Relaxed structures from a DFT study of these cases:
- a 2-atom Ru cluster on bare NiSi(010), in the setting Pnma, whose b is the shortest axis
- a single Ru adatom on bare NiSi(010), in the setting Pnma, whose b is the shortest axis
- a 3-atom Ru cluster on bare NiSi(010), in the setting Pnma, whose b is the shortest axis

They can include metastable forms and reference structures, such as a clean host or a free molecule. Learned potentials proposed many of the starting structures, and made any amorphous part.

A slab (Ni40RuSi40), relaxed in r2SCAN+rVV10 with the first 32 atoms held:
81
Lattice="10.1792 0 0 0 11.0949 0 0 0 25.1" pbc="T T F"
Si 4.181 0.468 2
Si 9.271 0.468 2
Si 1.636 2.305 2
Si 6.726 2.305 2
Ni 5.048 3.819 2
Ni 10.138 3.819 2
Ni 2.504 4.502 2
Ni 7.593 4.502 2
Si 4.181 6.016 2
Si 9.271 6.016 2
Si 1.636 7.853 2
Si 6.726 7.853 2
Ni 5.048 9.367 2
Ni 10.138 9.367 2
Ni 2.504 10.049 2
Ni 7.593 10.049 2
Ni 2.586 1.046 3.674
Ni 7.676 1.046 3.674
Ni 0.041 1.728 3.674
Ni 5.131 1.728 3.674
Si 3.453 3.242 3.674
Si 8.543 3.242 3.674
Si 0.908 5.079 3.674
Si 5.998 5.079 3.674
Ni 2.586 6.593 3.674
Ni 7.676 6.593 3.674
Ni 0.041 7.276 3.674
Ni 5.131 7.276 3.674
Si 3.453 8.79 3.674
Si 8.543 8.79 3.674
Si 0.908 10.627 3.674
Si 5.998 10.627 3.674
Si 4.186 5.886 5.211
Si 9.27 5.89 5.231
Si 1.634 7.987 5.211
Si 6.723 8.009 5.226
Si 1.615 2.273 5.343
Ni 2.477 4.44 5.33
Ni 2.493 10.117 5.348
Si 9.261 0.549 5.434
Si 4.172 0.558 5.413
Si 6.697 2.194 5.441
Ni 10.108 3.749 5.363
Ni 5.039 3.754 5.365
Ni 7.57 4.409 5.372
Ni 5.011 9.459 5.371
Ni 10.118 9.456 5.381
Ni 7.569 10.134 5.4
Ni 2.595 6.603 6.664
Ni 7.673 6.616 6.692
Ni 0.057 7.258 6.718
Ni 5.119 7.273 6.684
Si 0.901 5.136 6.921
Si 5.965 5.164 6.93
Ni 2.577 1.168 7.026
Si 3.39 8.722 6.968
Si 8.558 8.736 6.958
Si 3.442 3.314 7.136
Ni 0.021 1.724 7.167
Ni 5.077 1.674 7.24
Si 8.586 3.272 7.16
Si 1.149 10.376 7.186
Si 5.905 10.586 7.225
Ni 7.622 1.062 7.268
Ni 7.566 4.832 8.489
Ni 2.452 4.886 8.548
Si 6.653 2.703 8.608
Ni 4.958 4.133 8.574
Ni 10.08 4.17 8.604
Si 4.255 6.367 8.608
Si 9.271 6.385 8.636
Si 6.833 7.577 8.598
Ni 10.139 8.94 8.605
Ni 4.971 8.961 8.566
Ni 7.521 9.79 8.561
Si 9.221 0.122 8.749
Si 1.617 2.683 8.731
Si 1.601 7.17 8.693
Si 3.787 11.064 8.704
Ni 2.418 9.262 8.902
Ru 1.281 0.425 9.168

A slab (Ni40RuSi40), relaxed in RPBE with the first 32 atoms held:
81
Lattice="10.1792 0 0 0 11.0949 0 0 0 25.1" pbc="T T F"
Si 4.181 0.468 2
Si 9.271 0.468 2
Si 1.636 2.305 2
Si 6.726 2.305 2
Ni 5.048 3.819 2
Ni 10.138 3.819 2
Ni 2.504 4.502 2
Ni 7.593 4.502 2
Si 4.181 6.016 2
Si 9.271 6.016 2
Si 1.636 7.853 2
Si 6.726 7.853 2
Ni 5.048 9.367 2
Ni 10.138 9.367 2
Ni 2.504 10.049 2
Ni 7.593 10.049 2
Ni 2.586 1.046 3.674
Ni 7.676 1.046 3.674
Ni 0.041 1.728 3.674
Ni 5.131 1.728 3.674
Si 3.453 3.242 3.674
Si 8.543 3.242 3.674
Si 0.908 5.079 3.674
Si 5.998 5.079 3.674
Ni 2.586 6.593 3.674
Ni 7.676 6.593 3.674
Ni 0.041 7.276 3.674
Ni 5.131 7.276 3.674
Si 3.453 8.79 3.674
Si 8.543 8.79 3.674
Si 0.908 10.627 3.674
Si 5.998 10.627 3.674
Si 4.191 5.93 5.307
Si 9.278 5.938 5.326
Si 1.642 7.937 5.311
Si 6.738 7.964 5.316
Si 1.617 2.237 5.421
Ni 5.032 3.747 5.423
Ni 10.101 3.749 5.432
Ni 2.48 4.439 5.4
Ni 7.568 4.414 5.423
Ni 5.016 9.455 5.426
Ni 2.482 10.124 5.429
Si 4.179 0.593 5.498
Si 9.273 0.589 5.525
Si 6.707 2.162 5.53
Ni 10.117 9.459 5.453
Ni 7.567 10.141 5.463
Ni 2.622 6.609 6.866
Ni 7.689 6.615 6.874
Ni 0.074 7.257 6.908
Ni 5.147 7.267 6.862
Si 0.917 5.092 7.064
Si 5.976 5.102 7.074
Si 3.425 8.774 7.1
Si 8.56 8.782 7.104
Ni 2.577 1.174 7.166
Ni 0.018 1.743 7.322
Si 8.562 3.349 7.299
Si 3.461 3.364 7.276
Si 1.125 10.343 7.335
Ni 7.627 1.067 7.422
Ni 5.087 1.657 7.403
Si 5.912 10.522 7.351
Si 6.679 2.687 8.846
Ni 4.962 4.145 8.823
Ni 10.072 4.198 8.83
Ni 2.458 4.897 8.807
Ni 7.538 4.886 8.782
Ni 4.977 8.926 8.829
Ni 7.506 9.758 8.806
Si 1.64 2.692 8.925
Si 4.295 6.404 8.87
Si 9.281 6.434 8.903
Si 6.852 7.508 8.868
Ni 10.108 8.912 8.874
Si 3.811 11.09 8.892
Si 9.203 0.144 8.963
Si 1.604 7.138 8.954
Ni 2.437 9.243 9.104
Ru 1.291 0.42 9.352

A slab (Ni40Ru2Si40), relaxed in r2SCAN+rVV10 with the first 32 atoms held:
82
Lattice="10.1792 0 0 0 11.0949 0 0 0 25.1" pbc="T T F"
Si 4.181 0.468 2
Si 9.271 0.468 2
Si 1.636 2.305 2
Si 6.726 2.305 2
Ni 5.048 3.819 2
Ni 10.138 3.819 2
Ni 2.504 4.502 2
Ni 7.593 4.502 2
Si 4.181 6.016 2
Si 9.271 6.016 2
Si 1.636 7.853 2
Si 6.726 7.853 2
Ni 5.048 9.367 2
Ni 10.138 9.367 2
Ni 2.504 10.049 2
Ni 7.593 10.049 2
Ni 2.586 1.046 3.674
Ni 7.676 1.046 3.674
Ni 0.041 1.728 3.674
Ni 5.131 1.728 3.674
Si 3.453 3.242 3.674
Si 8.543 3.242 3.674
Si 0.908 5.079 3.674
Si 5.998 5.079 3.674
Ni 2.586 6.593 3.674
Ni 7.676 6.593 3.674
Ni 0.041 7.276 3.674
Ni 5.131 7.276 3.674
Si 3.453 8.79 3.674
Si 8.543 8.79 3.674
Si 0.908 10.627 3.674
Si 5.998 10.627 3.674
Si 4.187 0.441 5.298
Si 9.264 0.371 5.267
Si 1.64 2.369 5.284
Si 6.661 2.37 5.3
Ni 2.517 4.545 5.338
Ni 5.032 9.332 5.305
Ni 5.023 3.877 5.382
Ni 10.139 3.885 5.377
Ni 7.569 4.53 5.365
Si 4.181 6.077 5.371
Si 9.256 6.082 5.435
Si 1.633 7.841 5.361
Si 6.724 7.787 5.411
Ni 10.114 9.316 5.381
Ni 2.491 10.014 5.364
Ni 7.573 9.986 5.355
Ni 7.648 1.039 6.79
Ni 2.606 1.069 6.84
Ni 0.021 1.706 6.809
Si 5.954 10.601 6.923
Ni 5.151 1.622 7.026
Si 3.45 3.213 6.975
Si 8.55 3.211 6.954
Ni 2.652 6.736 7.026
Ni 5.163 7.269 7.016
Si 0.912 10.667 6.962
Si 1.124 4.984 7.077
Ni 7.702 6.595 7.141
Si 5.897 5.131 7.184
Ni 0.054 7.338 7.159
Si 8.447 8.762 7.164
Si 3.629 9.109 7.167
Ni 0.041 3.613 8.511
Ni 7.566 4.413 8.491
Ni 7.458 10.236 8.519
Si 6.923 2.257 8.632
Ni 5.006 3.586 8.62
Ni 9.935 9.732 8.588
Si 9.055 0.816 8.74
Si 9.259 5.812 8.732
Si 1.25 1.592 8.816
Si 5.967 8.569 8.833
Ni 2.294 10.498 8.753
Ni 4.703 10.491 8.777
Si 3.735 1.502 8.964
Ni 2.519 3.548 8.994
Si 3.829 5.538 9.023
Si 1.399 8.307 9.006
Ru 1.372 5.96 9.121
Ru 3.699 7.893 9.121

A slab (Ni40Ru2Si40), relaxed in r2SCAN+rVV10 with the first 32 atoms held:
82
Lattice="10.1792 0 0 0 11.0949 0 0 0 25.1" pbc="T T F"
Si 4.181 0.468 2
Si 9.271 0.468 2
Si 1.636 2.305 2
Si 6.726 2.305 2
Ni 5.048 3.819 2
Ni 10.138 3.819 2
Ni 2.504 4.502 2
Ni 7.593 4.502 2
Si 4.181 6.016 2
Si 9.271 6.016 2
Si 1.636 7.853 2
Si 6.726 7.853 2
Ni 5.048 9.367 2
Ni 10.138 9.367 2
Ni 2.504 10.049 2
Ni 7.593 10.049 2
Ni 2.586 1.046 3.674
Ni 7.676 1.046 3.674
Ni 0.041 1.728 3.674
Ni 5.131 1.728 3.674
Si 3.453 3.242 3.674
Si 8.543 3.242 3.674
Si 0.908 5.079 3.674
Si 5.998 5.079 3.674
Ni 2.586 6.593 3.674
Ni 7.676 6.593 3.674
Ni 0.041 7.276 3.674
Ni 5.131 7.276 3.674
Si 3.453 8.79 3.674
Si 8.543 8.79 3.674
Si 0.908 10.627 3.674
Si 5.998 10.627 3.674
Si 4.183 5.904 5.249
Si 1.601 2.291 5.345
Ni 10.117 3.796 5.298
Ni 2.491 4.45 5.335
Si 9.256 5.994 5.278
Si 1.604 7.9 5.285
Si 6.733 7.935 5.279
Ni 2.485 10.074 5.326
Si 4.203 0.519 5.399
Si 9.241 0.504 5.377
Si 6.717 2.233 5.446
Ni 5.037 3.758 5.397
Ni 7.599 4.447 5.396
Ni 5.032 9.435 5.381
Ni 10.125 9.392 5.374
Ni 7.567 10.102 5.366
Ni 2.624 6.608 6.788
Ni 5.099 7.293 6.753
Ni 2.602 1.069 6.939
Si 0.953 5.102 6.879
Ni 7.687 6.64 6.877
Si 8.557 8.77 6.925
Ni 0.025 1.675 6.979
Si 6.01 5.144 6.95
Ni 0.044 7.218 6.966
Si 3.364 8.754 6.963
Si 0.972 10.573 7.107
Ni 7.643 1.015 7.195
Si 3.31 3.222 7.191
Si 8.956 3.762 7.243
Si 6.001 10.597 7.208
Ni 5.077 1.665 7.267
Ni 4.971 3.984 8.487
Ni 4.914 9.201 8.527
Ni 2.507 4.838 8.616
Si 4.332 6.164 8.62
Ni 10.077 9.146 8.637
Si 3.78 0.147 8.68
Si 6.708 2.629 8.682
Ni 7.521 4.861 8.661
Si 6.409 7.488 8.733
Ni 2.305 9.527 8.749
Ni 7.548 9.614 8.674
Si 9.2 0.188 8.791
Si 1.538 7.241 8.803
Ru 10.107 5.225 8.906
Ni 1.235 0.804 9.015
Si 8.779 7.204 8.996
Ru 8.992 2.503 9.138
Si 1.17 3.096 9.187

A slab (Ni40Ru2Si40), relaxed in RPBE with the first 32 atoms held:
82
Lattice="10.1792 0 0 0 11.0949 0 0 0 25.1" pbc="T T F"
Si 4.181 0.468 2
Si 9.271 0.468 2
Si 1.636 2.305 2
Si 6.726 2.305 2
Ni 5.048 3.819 2
Ni 10.138 3.819 2
Ni 2.504 4.502 2
Ni 7.593 4.502 2
Si 4.181 6.016 2
Si 9.271 6.016 2
Si 1.636 7.853 2
Si 6.726 7.853 2
Ni 5.048 9.367 2
Ni 10.138 9.367 2
Ni 2.504 10.049 2
Ni 7.593 10.049 2
Ni 2.586 1.046 3.674
Ni 7.676 1.046 3.674
Ni 0.041 1.728 3.674
Ni 5.131 1.728 3.674
Si 3.453 3.242 3.674
Si 8.543 3.242 3.674
Si 0.908 5.079 3.674
Si 5.998 5.079 3.674
Ni 2.586 6.593 3.674
Ni 7.676 6.593 3.674
Ni 0.041 7.276 3.674
Ni 5.131 7.276 3.674
Si 3.453 8.79 3.674
Si 8.543 8.79 3.674
Si 0.908 10.627 3.674
Si 5.998 10.627 3.674
Si 4.191 5.949 5.338
Si 1.595 2.245 5.422
Ni 10.103 3.795 5.38
Ni 2.492 4.444 5.402
Si 9.254 6.038 5.37
Si 1.61 7.867 5.368
Si 6.746 7.886 5.371
Ni 5.037 9.431 5.435
Ni 10.12 9.402 5.447
Ni 2.478 10.084 5.39
Ni 7.569 10.102 5.434
Si 4.202 0.559 5.487
Si 9.248 0.551 5.458
Si 6.725 2.193 5.532
Ni 5.031 3.752 5.459
Ni 7.584 4.44 5.47
Ni 2.637 6.617 6.946
Ni 5.127 7.292 6.93
Si 0.959 5.063 7.016
Ni 2.596 1.086 7.103
Ni 0.036 1.665 7.143
Si 5.996 5.095 7.104
Ni 7.706 6.634 7.061
Ni 0.068 7.229 7.122
Si 3.391 8.81 7.086
Si 8.564 8.81 7.074
Ni 7.639 1.015 7.343
Si 3.325 3.275 7.315
Si 0.983 10.523 7.265
Si 5.989 10.522 7.341
Ni 5.073 1.643 7.44
Si 8.889 3.762 7.376
Ni 4.945 4.003 8.752
Ni 2.504 4.847 8.85
Ni 4.901 9.169 8.793
Si 3.772 0.158 8.906
Si 6.676 2.595 8.913
Ni 7.471 4.879 8.92
Si 4.315 6.221 8.863
Ni 10.083 9.15 8.886
Ni 7.534 9.574 8.9
Si 9.164 0.184 9.018
Si 1.551 7.199 9.039
Si 6.42 7.428 9.002
Ni 2.325 9.47 8.966
Ru 10.092 5.192 9.078
Ni 1.245 0.756 9.248
Si 8.802 7.199 9.249
Ru 8.977 2.516 9.332
Si 1.191 3.059 9.381

A slab (Ni40Ru3Si40), relaxed in r2SCAN+rVV10 with the first 32 atoms held:
83
Lattice="10.1792 0 0 0 11.0949 0 0 0 25.1" pbc="T T F"
Si 4.181 0.468 2
Si 9.271 0.468 2
Si 1.636 2.305 2
Si 6.726 2.305 2
Ni 5.048 3.819 2
Ni 10.138 3.819 2
Ni 2.504 4.502 2
Ni 7.593 4.502 2
Si 4.181 6.016 2
Si 9.271 6.016 2
Si 1.636 7.853 2
Si 6.726 7.853 2
Ni 5.048 9.367 2
Ni 10.138 9.367 2
Ni 2.504 10.049 2
Ni 7.593 10.049 2
Ni 2.586 1.046 3.674
Ni 7.676 1.046 3.674
Ni 0.041 1.728 3.674
Ni 5.131 1.728 3.674
Si 3.453 3.242 3.674
Si 8.543 3.242 3.674
Si 0.908 5.079 3.674
Si 5.998 5.079 3.674
Ni 2.586 6.593 3.674
Ni 7.676 6.593 3.674
Ni 0.041 7.276 3.674
Ni 5.131 7.276 3.674
Si 3.453 8.79 3.674
Si 8.543 8.79 3.674
Si 0.908 10.627 3.674
Si 5.998 10.627 3.674
Si 4.154 0.345 5.241
Si 1.626 2.388 5.248
Si 6.721 2.431 5.246
Si 9.271 0.363 5.257
Ni 2.495 4.563 5.335
Ni 5.023 3.904 5.37
Ni 10.12 3.889 5.363
Ni 7.561 4.567 5.391
Si 4.203 6.071 5.375
Si 9.242 6.064 5.394
Si 1.615 7.761 5.387
Si 6.721 7.767 5.45
Ni 5.038 9.314 5.356
Ni 10.133 9.3 5.361
Ni 2.475 9.944 5.382
Ni 7.572 9.961 5.393
Ni 7.67 1.068 6.744
Ni 5.116 1.713 6.698
Ni 2.588 1.063 6.785
Ni 0.065 1.694 6.777
Si 3.418 3.203 6.922
Si 8.565 3.196 6.928
Ni 2.656 6.59 7.021
Si 0.907 10.633 6.963
Si 5.97 10.668 6.99
Ni 0.051 7.188 7.051
Ni 5.176 7.217 7.095
Si 3.562 8.915 7.139
Si 1.097 4.778 7.151
Ni 7.633 6.558 7.218
Si 8.728 9.016 7.155
Si 5.922 5.017 7.274
Ni 4.912 3.431 8.601
Ni 7.473 3.997 8.64
Ni 7.593 10.457 8.628
Si 4.019 1.086 8.714
Si 6.515 1.752 8.69
Ni 10.067 3.42 8.679
Ni 2.484 10.381 8.651
Si 8.955 1.306 8.786
Ni 4.957 9.915 8.805
Si 1.3 1.357 8.851
Ni 2.356 3.455 8.874
Si 9.043 5.621 8.908
Si 6.494 8.207 8.871
Ni 10.132 10.388 8.971
Si 3.617 5.408 9.057
Ru 1.184 5.982 9.081
Ru 3.492 7.769 9.133
Ru 8.901 7.986 9.155
Si 1.21 8.407 9.226

A slab (Ni40Ru3Si40), relaxed in r2SCAN+rVV10 with the first 32 atoms held:
83
Lattice="10.1792 0 0 0 11.0949 0 0 0 25.1" pbc="T T F"
Si 4.181 0.468 2
Si 9.271 0.468 2
Si 1.636 2.305 2
Si 6.726 2.305 2
Ni 5.048 3.819 2
Ni 10.138 3.819 2
Ni 2.504 4.502 2
Ni 7.593 4.502 2
Si 4.181 6.016 2
Si 9.271 6.016 2
Si 1.636 7.853 2
Si 6.726 7.853 2
Ni 5.048 9.367 2
Ni 10.138 9.367 2
Ni 2.504 10.049 2
Ni 7.593 10.049 2
Ni 2.586 1.046 3.674
Ni 7.676 1.046 3.674
Ni 0.041 1.728 3.674
Ni 5.131 1.728 3.674
Si 3.453 3.242 3.674
Si 8.543 3.242 3.674
Si 0.908 5.079 3.674
Si 5.998 5.079 3.674
Ni 2.586 6.593 3.674
Ni 7.676 6.593 3.674
Ni 0.041 7.276 3.674
Ni 5.131 7.276 3.674
Si 3.453 8.79 3.674
Si 8.543 8.79 3.674
Si 0.908 10.627 3.674
Si 5.998 10.627 3.674
Si 4.181 0.366 5.266
Si 9.284 0.441 5.3
Si 1.57 2.384 5.291
Si 6.738 2.383 5.285
Ni 2.478 4.54 5.347
Ni 10.122 9.316 5.323
Ni 7.577 10.02 5.347
Ni 5.05 3.889 5.38
Ni 10.101 3.904 5.398
Ni 7.611 4.552 5.368
Si 4.186 6.079 5.432
Si 9.249 6.124 5.392
Si 1.645 7.789 5.383
Si 6.713 7.839 5.368
Ni 5.021 9.314 5.394
Ni 2.486 9.969 5.364
Ni 2.571 1.044 6.756
Ni 7.702 1.073 6.829
Ni 5.112 1.72 6.803
Si 0.886 10.604 6.926
Ni 0.07 1.624 7.022
Si 3.449 3.228 6.963
Si 8.558 3.222 7.016
Ni 7.705 6.742 7.035
Ni 0.093 7.321 7.039
Si 6.007 10.679 6.964
Si 6.193 4.984 7.104
Si 0.882 5.07 7.111
Ni 2.638 6.572 7.085
Si 8.679 9.14 7.149
Ni 5.121 7.317 7.195
Si 3.349 8.764 7.192
Ni 5.115 3.607 8.536
Ni 2.354 10.26 8.549
Si 1.847 2.178 8.632
Ni 2.476 4.351 8.618
Ni 4.854 9.721 8.579
Si 3.999 0.792 8.712
Ni 10.141 3.543 8.69
Ni 7.43 10.486 8.742
Si 6.367 1.589 8.796
Si 4.108 5.816 8.826
Ni 9.872 10.413 8.797
Si 6.487 8.28 8.949
Si 8.857 1.46 8.955
Ni 7.613 3.539 9.019
Ru 8.774 7.941 9.09
Si 0.991 8.515 9.13
Ru 6.442 5.941 9.16
Ru 0.863 6.181 9.172
Si 8.847 5.502 9.324

A slab (Ni40Ru3Si40), relaxed in RPBE with the first 32 atoms held:
83
Lattice="10.1792 0 0 0 11.0949 0 0 0 25.1" pbc="T T F"
Si 4.181 0.468 2
Si 9.271 0.468 2
Si 1.636 2.305 2
Si 6.726 2.305 2
Ni 5.048 3.819 2
Ni 10.138 3.819 2
Ni 2.504 4.502 2
Ni 7.593 4.502 2
Si 4.181 6.016 2
Si 9.271 6.016 2
Si 1.636 7.853 2
Si 6.726 7.853 2
Ni 5.048 9.367 2
Ni 10.138 9.367 2
Ni 2.504 10.049 2
Ni 7.593 10.049 2
Ni 2.586 1.046 3.674
Ni 7.676 1.046 3.674
Ni 0.041 1.728 3.674
Ni 5.131 1.728 3.674
Si 3.453 3.242 3.674
Si 8.543 3.242 3.674
Si 0.908 5.079 3.674
Si 5.998 5.079 3.674
Ni 2.586 6.593 3.674
Ni 7.676 6.593 3.674
Ni 0.041 7.276 3.674
Ni 5.131 7.276 3.674
Si 3.453 8.79 3.674
Si 8.543 8.79 3.674
Si 0.908 10.627 3.674
Si 5.998 10.627 3.674
Si 4.199 0.401 5.339
Si 9.28 0.466 5.37
Si 6.738 2.346 5.364
Si 1.574 2.361 5.362
Ni 2.474 4.556 5.425
Ni 5.018 9.305 5.448
Ni 10.111 9.304 5.401
Ni 2.491 9.966 5.417
Ni 7.574 10.001 5.421
Ni 5.044 3.918 5.475
Ni 10.101 3.926 5.472
Ni 7.59 4.568 5.452
Si 4.19 6.135 5.524
Si 9.242 6.182 5.485
Si 1.656 7.758 5.452
Si 6.715 7.782 5.455
Ni 2.596 1.047 6.877
Ni 7.721 1.074 6.995
Ni 5.142 1.711 6.959
Si 0.917 10.562 7.044
Ni 0.069 1.627 7.137
Si 3.443 3.248 7.112
Si 8.566 3.264 7.146
Si 6.019 10.629 7.082
Ni 2.645 6.628 7.238
Ni 7.692 6.744 7.204
Ni 0.111 7.336 7.185
Si 6.244 4.808 7.347
Si 0.909 5.041 7.272
Si 8.665 9.165 7.299
Ni 5.105 7.344 7.355
Si 3.364 8.893 7.376
Si 1.747 2.052 8.848
Ni 2.341 10.399 8.824
Ni 5.033 3.481 8.857
Ni 10.13 3.559 8.906
Ni 2.462 4.247 8.879
Ni 4.872 9.889 8.853
Si 3.978 0.992 8.982
Si 6.384 1.518 9.042
Ni 7.438 10.485 8.977
Ni 9.905 10.471 8.98
Si 4.026 5.843 9.06
Si 8.895 1.488 9.18
Ni 7.59 3.533 9.212
Si 6.455 8.298 9.16
Ru 8.782 7.969 9.289
Si 1.023 8.545 9.331
Ru 6.38 5.943 9.36
Ru 0.916 6.197 9.358
Si 8.845 5.533 9.502
